Relaxed crystal structures

Fe2RuPdP4 (P63/mmc), relaxed in r2SCAN+rVV10:
{"group": "P6_3/mmc", "cell": {"a": 3.57, "c": 19.094}, "sites": [["Fe", "4e", 0, 0, 0.1432], ["Ru", "2c", "1/3", "2/3", 0.25], ["Pd", "2a", 0, 0, 0], ["P", "4f", "1/3", "2/3", 0.0727], ["P", "4f", "1/3", "2/3", 0.6823]]}

Fe2RuPdP4 (Pm), relaxed in r2SCAN+rVV10:
{"group": "Pm", "cell": {"a": 5.252, "b": 3.321, "c": 5.762, "beta": 89.11}, "sites": [["Fe", "1a", 0.002, 0, 0.195], ["Fe", "1b", 1.0009, 0.5, 0.7965], ["Ru", "1b", 0.5063, 0.5, 0.7076], ["Pd", "1a", 0.4993, 0, 0.2976], ["P", "1a", 0.169, 0, 0.5832], ["P", "1b", 0.2772, 0.5, 0.0682], ["P", "1b", 0.8427, 0.5, 0.4244], ["P", "1a", 0.7218, 0, 0.9126]]}

Fe2RuPdP4 (P21/m), relaxed in r2SCAN+rVV10:
{"group": "P2_1/m", "cell": {"a": 22.867, "b": 3.062, "c": 5.913, "beta": 82.93}, "sites": [["Pd", "2e", 0.0344, 0.25, 0.1313], ["Pd", "2e", 0.0546, 0.75, 0.5115], ["P", "2e", 0.0814, 0.75, 0.8663], ["P", "2e", 0.1221, 0.25, 0.3566], ["Ru", "2e", 0.1559, 0.25, 0.968], ["P", "2e", 0.199, 0.25, 0.573], ["P", "2e", 0.2284, 0.75, 0.0718], ["Fe", "2e", 0.2658, 0.75, 0.4132], ["Fe", "2e", 0.2719, 0.25, 0.8136], ["P", "2e", 0.3127, 0.25, 0.1599], ["P", "2e", 0.3381, 0.75, 0.6491], ["Fe", "2e", 0.3805, 0.75, 0.2654], ["Fe", "2e", 0.3826, 0.25, 0.8601], ["P", "2e", 0.4232, 0.25, 0.4733], ["P", "2e", 0.4507, 0.75, 0.963], ["Ru", "2e", 0.5, 0.75, 0.2939]]}

Fe2RuP4 (Pmn21), relaxed in r2SCAN+rVV10:
{"group": "Pmn2_1", "cell": {"a": 2.961, "b": 10.269, "c": 5.81}, "sites": [["P", "2a", 0, 0.0401, 0.3785], ["Ru", "2a", 0, 0.1223, 0.0046], ["P", "2a", 0, 0.2114, 0.6276], ["Fe", "2a", 0, 0.3829, 0.9086], ["P", "2a", 0, 0.471, 0.2715], ["Fe", "2a", 0, 0.6365, 0.0061], ["P", "2a", 0, 0.7153, 0.6477]]}

Fe2RuPdP4 (P-1), relaxed in r2SCAN+rVV10:
{"group": "P-1", "cell": {"a": 5.782, "b": 8.427, "c": 8.459, "alpha": 103.04, "beta": 90.15, "gamma": 90.05}, "sites": [["Fe", "2i", 0.1961, 0.2058, 0.3048], ["Fe", "2i", 0.2035, 0.6931, 0.7985], ["Fe", "2i", 0.2049, 0.9347, 0.565], ["Fe", "2i", 0.2915, 0.438, 0.5624], ["Ru", "2i", 0.1994, 0.429, 0.076], ["Ru", "2i", 0.2948, 0.9361, 0.07], ["Pd", "2i", 0.2958, 0.1906, 0.8053], ["Pd", "2i", 0.3002, 0.6973, 0.3174], ["P", "2i", 0.0677, 0.1574, 0.0418], ["P", "2i", 0.0691, 0.6512, 0.5375], ["P", "2i", 0.0888, 0.9417, 0.3068], ["P", "2i", 0.0958, 0.4267, 0.7831], ["P", "2i", 0.4031, 0.1498, 0.5101], ["P", "2i", 0.4054, 0.6509, 0.0097], ["P", "2i", 0.4308, 0.895, 0.7716], ["P", "2i", 0.4417, 0.4058, 0.2952]]}
